Relaxed structures from a DFT study of AlI adsorbed on Al-terminated Al3Ta(110)

They can include metastable forms and reference structures, such as a clean host or a free molecule. Learned potentials proposed many of the starting structures, and made any amorphous part.

A slab (Al67ITa18), relaxed in rev-vdW-DF2 with the first 48 atoms held:
86
Lattice="10.8783 0 0 -2.7196 12.8247 0 0 0 25" pbc="T T F"
Al 1.36 2.138 6
Al 4.079 2.138 6
Al 6.799 2.138 6
Al 9.518 2.138 6
Al -1.36 6.412 6
Al 1.36 6.412 6
Al 4.079 6.412 6
Al 6.799 6.412 6
Al -1.36 10.687 6
Al 1.36 10.687 6
Al 4.079 10.687 6
Al 6.799 10.687 6
Al 0 0 7.36
Ta 2.72 0 7.36
Al 5.439 0 7.36
Ta 8.159 0 7.36
Ta 0 4.275 7.36
Al 2.72 4.275 7.36
Ta 5.439 4.275 7.36
Al 8.159 4.275 7.36
Al 0 8.55 7.36
Ta 2.72 8.55 7.36
Al 5.439 8.55 7.36
Ta 8.159 8.55 7.36
Al 1.36 2.138 8.72
Al 4.079 2.138 8.72
Al 6.799 2.138 8.72
Al 9.518 2.138 8.72
Al -1.36 6.412 8.72
Al 1.36 6.412 8.72
Al 4.079 6.412 8.72
Al 6.799 6.412 8.72
Al -1.36 10.687 8.72
Al 1.36 10.687 8.72
Al 4.079 10.687 8.72
Al 6.799 10.687 8.72
Ta 0 0 10.079
Al 2.72 0 10.079
Ta 5.439 0 10.079
Al 8.159 0 10.079
Al 0 4.275 10.079
Ta 2.72 4.275 10.079
Al 5.439 4.275 10.079
Ta 8.159 4.275 10.079
Ta 0 8.55 10.079
Al 2.72 8.55 10.079
Ta 5.439 8.55 10.079
Al 8.159 8.55 10.079
Al 1.372 2.125 11.408
Al 4.088 2.136 11.414
Al 6.799 2.134 11.408
Al 9.525 2.132 11.408
Al 1.352 6.397 11.407
Al 4.08 6.408 11.416
Al 6.805 6.429 11.416
Al -1.356 10.694 11.408
Al 1.358 10.682 11.405
Al 4.075 10.685 11.415
Al 6.793 10.701 11.387
Al 9.512 6.413 11.552
Ta 8.119 8.635 12.739
Ta 8.154 0.011 12.792
Ta 0.047 4.227 12.76
Ta 5.461 4.278 12.789
Ta 2.707 8.538 12.794
Ta 0.015 12.81 12.794
Al 8.177 4.251 12.946
Al 0.002 0.004 13.009
Al 5.445 -0.001 13.004
Al 2.753 4.256 12.997
Al -0.027 8.492 13.002
Al 5.419 8.548 12.979
Al 1.385 2.123 14.049
Al 6.809 2.14 14.049
Al 9.538 2.131 14.049
Al 1.402 6.383 14.048
Al 1.366 10.679 14.032
Al 6.764 10.705 14.005
Al 4.094 2.125 14.055
Al 4.127 6.403 14.061
Al 6.915 6.417 14.057
Al -1.358 10.728 14.081
Al 4.071 10.687 14.057
Al -1.181 5.808 14.576
Al 8.927 8.092 15.181
I -1.419 9.82 17.068

A slab (Al67ITa18), relaxed in rev-vdW-DF2 with the first 48 atoms held:
86
Lattice="10.8783 0 0 -2.7196 12.8247 0 0 0 25" pbc="T T F"
Al 1.36 2.138 6
Al 4.079 2.138 6
Al 6.799 2.138 6
Al 9.518 2.138 6
Al -1.36 6.412 6
Al 1.36 6.412 6
Al 4.079 6.412 6
Al 6.799 6.412 6
Al -1.36 10.687 6
Al 1.36 10.687 6
Al 4.079 10.687 6
Al 6.799 10.687 6
Al 0 0 7.36
Ta 2.72 0 7.36
Al 5.439 0 7.36
Ta 8.159 0 7.36
Ta 0 4.275 7.36
Al 2.72 4.275 7.36
Ta 5.439 4.275 7.36
Al 8.159 4.275 7.36
Al 0 8.55 7.36
Ta 2.72 8.55 7.36
Al 5.439 8.55 7.36
Ta 8.159 8.55 7.36
Al 1.36 2.138 8.72
Al 4.079 2.138 8.72
Al 6.799 2.138 8.72
Al 9.518 2.138 8.72
Al -1.36 6.412 8.72
Al 1.36 6.412 8.72
Al 4.079 6.412 8.72
Al 6.799 6.412 8.72
Al -1.36 10.687 8.72
Al 1.36 10.687 8.72
Al 4.079 10.687 8.72
Al 6.799 10.687 8.72
Ta 0 0 10.079
Al 2.72 0 10.079
Ta 5.439 0 10.079
Al 8.159 0 10.079
Al 0 4.275 10.079
Ta 2.72 4.275 10.079
Al 5.439 4.275 10.079
Ta 8.159 4.275 10.079
Ta 0 8.55 10.079
Al 2.72 8.55 10.079
Ta 5.439 8.55 10.079
Al 8.159 8.55 10.079
Al 1.357 2.139 11.414
Al 4.075 2.124 11.386
Al 6.802 2.13 11.408
Al 9.515 2.142 11.407
Al 1.361 6.416 11.417
Al 4.085 6.395 11.415
Al 9.512 6.428 11.407
Al -1.348 10.698 11.403
Al 1.368 10.685 11.415
Al 4.082 10.692 11.413
Al 6.807 10.696 11.406
Al 6.792 6.412 11.559
Ta 5.4 4.189 12.737
Ta 8.167 0.01 12.796
Ta -0.014 4.29 12.793
Ta 2.744 8.541 12.79
Ta 8.206 8.602 12.758
Ta 0.003 12.819 12.789
Al 5.457 8.58 12.948
Al 0.008 0.012 13.002
Al 2.7 4.278 12.98
Al 8.133 4.328 13
Al 0.035 8.562 12.993
Al 2.721 12.81 13.014
Al 4.044 2.118 14.001
Al 9.526 2.148 14.035
Al -1.324 6.441 14.049
Al -1.339 10.698 14.037
Al 6.812 10.708 14.045
Al 1.351 2.143 14.059
Al 6.801 2.093 14.083
Al 1.408 6.42 14.062
Al 4.204 6.406 14.056
Al 1.385 10.684 14.058
Al 4.096 10.688 14.058
Al 6.981 7.035 14.589
Al 6.226 4.739 15.175
I 6.742 2.999 17.059

A slab (Al67ITa18), relaxed in rev-vdW-DF2 with the first 48 atoms held:
86
Lattice="10.8783 0 0 -2.7196 12.8247 0 0 0 25" pbc="T T F"
Al 1.36 2.138 6
Al 4.079 2.138 6
Al 6.799 2.138 6
Al 9.518 2.138 6
Al -1.36 6.412 6
Al 1.36 6.412 6
Al 4.079 6.412 6
Al 6.799 6.412 6
Al -1.36 10.687 6
Al 1.36 10.687 6
Al 4.079 10.687 6
Al 6.799 10.687 6
Al 0 0 7.36
Ta 2.72 0 7.36
Al 5.439 0 7.36
Ta 8.159 0 7.36
Ta 0 4.275 7.36
Al 2.72 4.275 7.36
Ta 5.439 4.275 7.36
Al 8.159 4.275 7.36
Al 0 8.55 7.36
Ta 2.72 8.55 7.36
Al 5.439 8.55 7.36
Ta 8.159 8.55 7.36
Al 1.36 2.138 8.72
Al 4.079 2.138 8.72
Al 6.799 2.138 8.72
Al 9.518 2.138 8.72
Al -1.36 6.412 8.72
Al 1.36 6.412 8.72
Al 4.079 6.412 8.72
Al 6.799 6.412 8.72
Al -1.36 10.687 8.72
Al 1.36 10.687 8.72
Al 4.079 10.687 8.72
Al 6.799 10.687 8.72
Ta 0 0 10.079
Al 2.72 0 10.079
Ta 5.439 0 10.079
Al 8.159 0 10.079
Al 0 4.275 10.079
Ta 2.72 4.275 10.079
Al 5.439 4.275 10.079
Ta 8.159 4.275 10.079
Ta 0 8.55 10.079
Al 2.72 8.55 10.079
Ta 5.439 8.55 10.079
Al 8.159 8.55 10.079
Al 1.36 2.141 11.408
Al 4.071 2.139 11.414
Al 6.787 2.15 11.408
Al 9.512 2.143 11.408
Al -1.354 6.399 11.387
Al 1.363 6.415 11.415
Al 4.081 6.417 11.407
Al 6.795 6.405 11.408
Al -1.365 10.67 11.416
Al 1.359 10.692 11.416
Al 4.086 10.703 11.407
Al 6.805 10.687 11.551
Ta 8.198 8.465 12.739
Ta 8.113 0.047 12.76
Ta 0.005 4.264 12.792
Ta 5.425 4.288 12.794
Ta 2.732 8.562 12.794
Ta -0.021 12.822 12.789
Al 10.861 0.024 12.945
Al 5.406 0.019 12.997
Al 2.714 4.276 13.004
Al 8.157 4.27 13.009
Al 0.019 8.552 12.98
Al 5.466 8.61 13.003
Al 1.35 2.136 14.049
Al 9.499 2.143 14.048
Al 6.774 2.15 14.049
Al -1.325 6.394 14.005
Al 4.074 6.422 14.033
Al 4.037 10.718 14.047
Al 4.065 2.149 14.055
Al 1.368 6.413 14.056
Al 6.799 6.372 14.08
Al -1.475 10.684 14.057
Al 1.312 10.697 14.061
Al 6.623 11.289 14.573
Al 7.396 9.008 15.185
I 6.866 7.288 17.077

A slab (Al67ITa18), relaxed in rev-vdW-DF2 with the first 48 atoms held:
86
Lattice="10.8783 0 0 -2.7196 12.8247 0 0 0 25" pbc="T T F"
Al 1.36 2.138 6
Al 4.079 2.138 6
Al 6.799 2.138 6
Al 9.518 2.138 6
Al -1.36 6.412 6
Al 1.36 6.412 6
Al 4.079 6.412 6
Al 6.799 6.412 6
Al -1.36 10.687 6
Al 1.36 10.687 6
Al 4.079 10.687 6
Al 6.799 10.687 6
Al 0 0 7.36
Ta 2.72 0 7.36
Al 5.439 0 7.36
Ta 8.159 0 7.36
Ta 0 4.275 7.36
Al 2.72 4.275 7.36
Ta 5.439 4.275 7.36
Al 8.159 4.275 7.36
Al 0 8.55 7.36
Ta 2.72 8.55 7.36
Al 5.439 8.55 7.36
Ta 8.159 8.55 7.36
Al 1.36 2.138 8.72
Al 4.079 2.138 8.72
Al 6.799 2.138 8.72
Al 9.518 2.138 8.72
Al -1.36 6.412 8.72
Al 1.36 6.412 8.72
Al 4.079 6.412 8.72
Al 6.799 6.412 8.72
Al -1.36 10.687 8.72
Al 1.36 10.687 8.72
Al 4.079 10.687 8.72
Al 6.799 10.687 8.72
Ta 0 0 10.079
Al 2.72 0 10.079
Ta 5.439 0 10.079
Al 8.159 0 10.079
Al 0 4.275 10.079
Ta 2.72 4.275 10.079
Al 5.439 4.275 10.079
Ta 8.159 4.275 10.079
Ta 0 8.55 10.079
Al 2.72 8.55 10.079
Ta 5.439 8.55 10.079
Al 8.159 8.55 10.079
Al 1.365 2.14 11.418
Al 4.08 2.138 11.432
Al 6.792 2.133 11.43
Al 9.518 2.133 11.429
Al -1.355 6.418 11.418
Al 1.361 6.411 11.416
Al 4.075 6.403 11.418
Al 6.796 6.412 11.422
Al -1.364 10.685 11.416
Al 1.359 10.688 11.412
Al 4.08 10.689 11.416
Al 6.798 10.685 11.417
Ta 8.155 0.011 12.786
Ta 0 4.282 12.79
Ta 5.443 4.251 12.779
Al 8.161 4.272 12.759
Ta 8.159 8.542 12.79
Ta 2.718 8.562 12.799
Ta -0.009 12.823 12.777
Al 5.43 0.022 12.968
Al 2.725 4.256 13.049
Al 0.002 8.56 13.005
Al 5.438 8.555 13.013
Al 8.154 12.821 13.003
Al 1.352 2.123 14.059
Al 9.503 2.135 14.115
Al 1.381 6.415 14.054
Al 4.083 6.399 14.059
Al 6.807 6.391 14.098
Al 9.504 6.412 14.095
Al -1.371 10.692 14.055
Al 1.355 10.705 14.054
Al 4.087 10.705 14.058
Al 6.795 10.693 14.062
Al 4.045 2.126 14.165
Al 6.818 2.126 14.196
Al 8.213 4.288 15.428
I 5.275 1.684 16.598
